Relaxed structures: Cd4FeOSe4

One point defect at a time was put into Cd4FeOSe4: Cd vacancy; H interstitial. The perfect cell has 30 atoms. Its lattice was held, and the atoms relaxed.

A neutral Cd vacancy in Cd4FeOSe4 (I-4), 30-atom cell, spin-polarized, relaxed in r2SCAN:
29
Lattice="0 9.1211 0 9.1211 0 0 -4.5605 -4.5605 -8.8644" pbc="T T T"
Cd -2.827 -0.816 -8.604
Cd 2.924 0.773 -8.62
Se 2.764 -3.693 -7.516
Se -2.806 3.82 -7.465
O 4.581 -0.014 -7.395
Se 0.844 1.792 -7.312
Se -0.957 -1.938 -7.168
Cd 5.399 1.687 -6.21
Cd 3.869 -1.68 -6.086
Fe -0.052 -0.073 -5.977
Cd 1.655 3.752 -5.689
Se 1.821 -0.821 -4.563
Se -1.824 0.831 -4.531
Se 5.54 6.305 -4.377
Se 3.773 2.776 -4.329
O 0.272 4.442 -4.253
Cd -0.867 2.965 -3.291
Cd 0.776 6.232 -3.269
Fe 4.58 4.645 -2.977
Cd 6.106 -0.817 -2.748
Cd 2.886 0.823 -2.73
Se 6.336 3.7 -1.569
Se 2.772 5.45 -1.574
O 4.523 0.034 -1.458
Se 0.803 1.801 -1.38
Se 8.241 7.324 -1.406
Cd 5.226 1.702 -0.156
Cd 3.704 7.527 -0.18
Fe 0.006 9.095 -0.014

A neutral Cd vacancy in Cd4FeOSe4 (I-4), 30-atom cell, spin-polarized, relaxed in PBEsol:
29
Lattice="0 9.0711 0 9.0711 0 0 -4.5356 -4.5356 -8.7065" pbc="T T T"
Fe -4.516 4.505 -8.702
Cd -2.804 -0.8 -8.472
Cd 2.9 0.769 -8.49
Se 2.753 -3.687 -7.381
O 4.556 -0.008 -7.272
Se -2.771 3.858 -7.278
Se 0.826 1.766 -7.169
Se -0.951 -1.908 -7.003
Cd 5.385 1.696 -6.128
Cd 3.832 -1.674 -5.989
Fe -0.047 -0.057 -5.862
Cd 1.668 3.73 -5.58
Se 1.78 -0.82 -4.494
Se -1.797 0.808 -4.463
Se 3.77 2.758 -4.254
Se 5.515 6.255 -4.329
O 0.23 4.426 -4.211
Cd -0.838 2.926 -3.209
Cd 0.753 6.183 -3.189
Fe 4.562 4.614 -2.946
Cd 6.067 -0.849 -2.693
Cd 2.862 0.83 -2.682
Se 6.288 3.675 -1.557
Se 2.775 5.423 -1.567
O 4.495 0.03 -1.429
Se 8.202 7.294 -1.372
Se 0.799 1.787 -1.344
Cd 3.637 7.493 -0.164
Cd 5.215 1.691 -0.14

A neutral H interstitial in Cd4FeOSe4 (I-4), 30-atom cell, spin-polarized, relaxed in r2SCAN:
31
Lattice="0 9.1211 0 9.1211 0 0 -4.5605 -4.5605 -8.8644" pbc="T T T"
Cd -2.878 -0.717 -8.601
Cd 2.932 0.771 -8.59
Se -2.789 3.501 -7.61
Se 2.784 -3.684 -7.468
O 4.575 -0.019 -7.351
Se -0.788 -1.787 -7.306
Se 0.89 1.802 -7.255
Cd -2.416 5.635 -6.275
Cd 3.705 -1.615 -6.113
Cd 5.32 1.604 -6.067
Fe 0.017 0.003 -5.863
Cd 1.847 3.705 -5.725
H -0.445 4.8 -4.819
Se 1.8 -0.854 -4.48
Se -1.775 0.913 -4.525
Se 3.748 2.704 -4.257
Se 5.336 6.404 -4.265
O 0.261 4.462 -4.249
Cd -0.722 2.784 -3.022
Cd 0.899 6.297 -3.022
Fe 4.624 4.514 -2.915
Cd 6.254 -0.72 -2.77
Cd 2.93 0.744 -2.677
O 4.615 -0.008 -1.479
Se 6.44 3.694 -1.531
Se 2.831 5.395 -1.527
Se 8.199 7.276 -1.402
Se 0.953 1.778 -1.281
Cd 5.38 1.637 -0.244
Cd 3.921 7.445 -0.246
Fe 9.08 9.064 -0.032

A neutral H interstitial in Cd4FeOSe4 (I-4), 30-atom cell, spin-polarized, relaxed in PBEsol:
31
Lattice="0 9.0711 0 9.0711 0 0 -4.5356 -4.5356 -8.7065" pbc="T T T"
Cd 2.919 0.765 -8.456
Cd -2.855 -0.739 -8.449
Se -2.78 3.481 -7.503
Se 2.789 -3.687 -7.365
O 4.549 -0.026 -7.222
Se -0.782 -1.761 -7.139
Se 0.897 1.757 -7.101
Cd -2.416 5.594 -6.15
Cd 3.679 -1.627 -6.004
Cd 5.296 1.595 -5.956
Fe 0.016 0.002 -5.773
Cd 1.852 3.682 -5.614
H -0.444 4.795 -4.783
Se -1.742 0.874 -4.465
Se 1.768 -0.822 -4.421
Se 3.762 2.716 -4.161
O 0.253 4.449 -4.183
Se 5.27 6.35 -4.157
Cd -0.744 2.779 -2.987
Cd 0.896 6.274 -2.973
Fe 4.577 4.503 -2.848
Cd 6.231 -0.725 -2.715
Cd 2.907 0.749 -2.636
Se 6.36 3.684 -1.523
Se 2.831 5.363 -1.501
O 4.587 -0.006 -1.448
Se 0.921 1.758 -1.253
Se 8.18 7.267 -1.344
Cd 5.351 1.635 -0.222
Cd 3.915 7.396 -0.224
Fe -0.011 9.026 -0.021
